Relaxed surfaces of CaLa3Rh8 (R3m)

Miller indices refer to the conventional cell with roughly a = 5.4 Å, c = 26.7 Å. A slab's termination, or an adsorbate's site, needn't be the most stable one. Unless it was free, the lattice is the bulk crystal's, which may come from another functional.

A (0001) slab (2 Ca, 6 La and 16 Rh atoms), relaxed in r2SCAN with the first 12 atoms held:
24
Lattice="5.3884 0 0 -2.6942 4.6665 0 0 0 32.6455" pbc="T T F"
Rh 2.694 1.555 12.226
Ca 0 0 12.755
Rh 2.694 0.005 14.414
Rh 1.351 2.331 14.414
Rh 4.037 2.331 14.414
La 0 0 16.019
Rh 0 3.111 16.626
La 2.694 1.555 17.199
Rh 0 1.554 18.839
Rh -1.348 3.889 18.839
Rh 1.348 3.889 18.839
La 2.694 1.555 20.537
Rh 0 0 7.97
La 0 3.111 8.277
Rh 1.362 0.786 10.029
Rh 4.027 0.786 10.029
Rh 2.694 3.094 10.029
La 0 3.111 11.72
Rh 0 0 21.057
Ca 0 3.111 21.454
Rh 1.356 0.783 23.203
Rh 4.032 0.783 23.203
Rh 2.694 3.101 23.203
La 0 3.111 24.641

A (10-11) slab (3 Ca, 9 La and 24 Rh atoms), relaxed in r2SCAN with the first 12 atoms held:
36
Lattice="5.3884 0 0 -2.6942 8.9426 0 0 0 28.5677" pbc="T T F"
Rh 2.694 4.082 12.415
La 0 8.203 13.267
Rh 1.343 2.039 13.568
Rh 4.045 2.039 13.568
Rh 2.694 6.531 13.563
La 0 4.917 13.847
Rh 0 0.019 14.713
La 2.694 4.025 15.585
Rh 0 2.443 15.859
Rh -1.348 6.937 15.859
Rh 1.348 6.937 15.859
Ca 2.694 0.811 16.152
Rh 0 3.28 8.133
La 2.694 7.753 8.526
La 2.694 3.921 8.947
Rh 1.338 1.188 9.108
Rh 4.05 1.188 9.108
Rh 0 5.655 9.076
Rh 0 8.093 10.07
La 0 3.258 11.029
Rh -1.389 6.129 11.215
Rh 1.389 6.129 11.215
Rh 2.694 1.647 11.302
Ca 0 0.007 11.597
Rh 0 4.901 17.06
La 0 0.028 17.823
Rh 0 7.378 18.099
Rh 1.311 2.817 18.168
Rh 4.077 2.817 18.168
La 2.694 5.625 18.486
Rh 2.694 0.863 19.302
Rh 2.694 3.525 20.279
Rh -1.392 7.715 20.337
Rh 1.392 7.715 20.337
Ca 0 1.694 20.727
La 0 5.556 20.767

A (10-14) slab (6 Ca, 18 La and 48 Rh atoms), relaxed in r2SCAN with the first 28 atoms held:
72
Lattice="10.7826 0 0 0 10.7768 0 0 0 27.0973" pbc="T T F"
La 2.731 2.694 11.631
La 2.731 8.083 11.631
Ca 8.089 2.694 11.655
Ca 8.089 8.083 11.655
Rh 5.416 1.346 12.59
Rh 0.009 1.351 12.605
Rh 0.009 4.037 12.605
Rh 5.416 4.042 12.59
Rh 0.009 6.74 12.605
Rh 5.416 6.735 12.59
Rh 0.009 9.426 12.605
Rh 5.416 9.431 12.59
La 8.15 0 13.517
La 8.15 5.388 13.517
La 2.665 0 13.583
La 2.665 5.388 13.583
Rh 1.351 2.694 14.505
Rh 4.058 2.694 14.503
Rh 6.764 2.694 14.497
Rh 9.452 2.694 14.501
Rh 1.351 8.083 14.505
Rh 4.058 8.083 14.503
Rh 6.764 8.083 14.497
Rh 9.452 8.083 14.501
La 5.424 0 15.442
La 5.424 5.388 15.442
Ca -0.001 0 15.466
Ca -0.001 5.388 15.466
Ca 5.375 5.443 7.998
La 0.227 10.614 7.991
Rh 2.324 9.489 8.753
Rh 8.343 1.341 8.901
Rh 2.831 4.044 8.934
Rh 7.896 3.973 8.935
Rh 7.954 6.771 8.941
Rh 8.292 9.395 8.914
Rh 2.565 1.482 8.951
Rh 2.844 6.861 8.965
La 10.7 7.421 9.393
La 5.513 2.303 9.515
La 5.474 8.586 9.492
La 10.706 3.028 9.557
Rh 6.853 0.015 10.72
Rh 1.393 5.373 10.705
Rh 4.111 5.404 10.742
Rh 6.676 5.378 10.739
Rh 9.358 5.35 10.738
Rh 4.034 10.76 10.664
Rh 1.331 0.028 10.793
Rh 9.536 10.75 10.751
Rh 8.146 6.776 16.317
Rh 8.151 9.396 16.288
Rh 2.666 9.482 16.342
Rh 8.107 1.299 16.411
Rh 2.701 1.405 16.362
Rh 2.676 3.997 16.366
Rh 8.146 4.095 16.379
Rh 2.644 6.692 16.356
La 0.178 8.083 17.435
La 10.577 2.695 17.46
La 6.264 2.687 17.867
Rh 4.145 0.06 18.145
Rh 4.11 5.358 18.137
Rh 1.34 0.121 18.155
Rh 1.3 5.258 18.162
Rh 9.488 5.541 18.179
Rh 6.694 5.552 18.173
La 4.237 8.136 18.212
Rh 9.528 10.621 18.156
Rh 6.772 10.352 18.326
Ca 2.897 2.715 19.035
La 7.739 8.128 18.977

A (01-15) slab (3 Ca, 9 La and 24 Rh atoms), relaxed in r2SCAN with the first 14 atoms held:
36
Lattice="5.3884 0 0 2.6942 11.749 0 0 0 25.9022" pbc="T T F"
Ca 2.694 8.052 11.087
Rh 5.388 1.264 11.318
La 5.388 6.254 11.575
Rh 1.348 3.437 12.199
Rh 4.04 3.437 12.199
Rh 5.388 9.298 12.181
La 2.694 0.664 12.863
Rh 2.694 5.596 13.068
La 2.694 10.499 13.248
Rh 5.388 1.892 13.949
Rh 4.037 7.749 13.935
Rh 6.74 7.749 13.935
Ca 5.388 4.963 14.585
Rh 5.388 9.924 14.815
Rh 2.694 4.283 8.086
La 2.694 9.4 8.209
Rh 5.388 0.792 8.761
Rh 4.037 6.582 8.842
Rh 6.739 6.582 8.842
La 5.388 3.894 9
La 2.694 1.645 9.436
Rh 5.388 8.681 9.607
Rh 4.038 10.833 10.434
Rh 6.738 10.833 10.434
Rh 2.694 5.025 10.546
La 2.694 3.165 15.011
Rh 1.356 0.374 15.702
Rh 4.032 0.374 15.702
Rh 2.694 6.255 15.684
Rh 5.388 2.544 16.477
La 5.388 7.35 16.782
La 2.694 9.891 16.768
Rh 1.363 4.616 17.217
Rh 4.025 4.616 17.217
Rh 5.388 10.321 17.372
Ca 2.694 1.759 18.001

A (10-17) slab (4 Ca, 12 La and 32 Rh atoms), relaxed in r2SCAN with the first 19 atoms held:
48
Lattice="5.3884 0 0 -2.6942 14.0039 0 0 0 26.8114" pbc="T T F"
La 0 9.309 11.151
Rh 2.694 10.9 11.657
La 0 12.47 12.19
Rh 1.346 1.311 12.382
Rh 4.042 1.311 12.382
Rh 2.694 8.295 12.396
La 0 4.193 12.529
Rh 2.694 5.714 13.122
Ca 0 7.256 13.689
Rh 2.694 3.126 13.85
Rh -1.343 10.115 13.868
Rh 1.343 10.115 13.868
La 2.694 12.937 14.085
Rh 2.694 0.524 14.592
La 0 2.094 15.124
Rh 1.348 4.939 15.316
Rh 4.04 4.939 15.316
Rh 0 11.924 15.331
La 2.694 7.821 15.464
Ca 2.701 13.768 7.835
La 2.453 5.405 8.017
Rh 1.403 2.947 8.137
Rh 4.048 2.749 8.17
Rh 0.013 9.783 8.217
Rh -0.015 7.31 8.843
La 2.695 9.162 8.911
Rh -0.077 4.675 9.476
Rh -1.314 11.714 9.507
Rh 1.321 11.717 9.507
La 2.72 0.618 9.726
Rh 0.02 2.071 10.232
Ca 2.692 3.67 10.805
Rh 3.941 6.488 10.844
Rh 1.359 6.486 10.878
Rh 2.697 13.531 10.893
Rh 0.024 9.408 16.052
Ca 2.793 10.867 16.64
Rh 1.369 13.765 16.641
Rh 0.082 6.717 16.766
Rh -1.329 13.7 16.782
La 2.679 2.264 17.384
Rh -0.025 4.077 17.405
Rh 0.011 1.563 18.105
Rh -1.41 8.404 18.122
Rh 1.344 8.58 18.073
La 3.025 5.924 18.249
La 0.228 11.839 18.658
Rh 2.4 12.853 18.822
